Relaxed crystal structures

Sc3GeN2 (P63/mmc), relaxed in r2SCAN+rVV10:
{"group": "P6_3/mmc", "cell": {"a": 3.212, "c": 18.648}, "sites": [["Sc", "2a", 0, 0, 0], ["Sc", "4f", "1/3", "2/3", 0.1334], ["Ge", "2b", 0, 0, 0.25], ["N", "4f", "1/3", "2/3", 0.5712]]}

Sc3SnN2 (P63/mmc), relaxed in r2SCAN+rVV10:
{"group": "P6_3/mmc", "cell": {"a": 3.249, "c": 19.525}, "sites": [["Sc", "2a", 0, 0, 0], ["Sc", "4f", "1/3", "2/3", 0.1255], ["Sn", "2b", 0, 0, 0.25], ["N", "4f", "1/3", "2/3", 0.5681]]}

Y3SnN2 (P63/mmc), relaxed in r2SCAN+rVV10:
{"group": "P6_3/mmc", "cell": {"a": 3.505, "c": 20.863}, "sites": [["Y", "2a", 0, 0, 0], ["Y", "4f", "1/3", "2/3", 0.1292], ["Sn", "2b", 0, 0, 0.25], ["N", "4f", "1/3", "2/3", 0.5695]]}

Sc3SiN2 (P63/mmc), relaxed in r2SCAN+rVV10:
{"group": "P6_3/mmc", "cell": {"a": 3.198, "c": 18.575}, "sites": [["Sc", "2a", 0, 0, 0], ["Sc", "4f", "1/3", "2/3", 0.1347], ["Si", "2b", 0, 0, 0.25], ["N", "4f", "1/3", "2/3", 0.5714]]}

Sc3SbN2 (P63/mmc), relaxed in r2SCAN+rVV10:
{"group": "P6_3/mmc", "cell": {"a": 3.285, "c": 19.01}, "sites": [["Sc", "2a", 0, 0, 0], ["Sc", "4f", "1/3", "2/3", 0.1279], ["Sb", "2b", 0, 0, 0.25], ["N", "4f", "1/3", "2/3", 0.5695]]}

Y3GeN2 (P63/mmc), no spin, relaxed in r2SCAN+rVV10:
{"group": "P6_3/mmc", "cell": {"a": 3.493, "c": 19.874}, "sites": [["Y", "2a", 0, 0, 0], ["Y", "4f", "1/3", "2/3", 0.1371], ["Ge", "2b", 0, 0, 0.25], ["N", "4f", "1/3", "2/3", 0.5726]]}
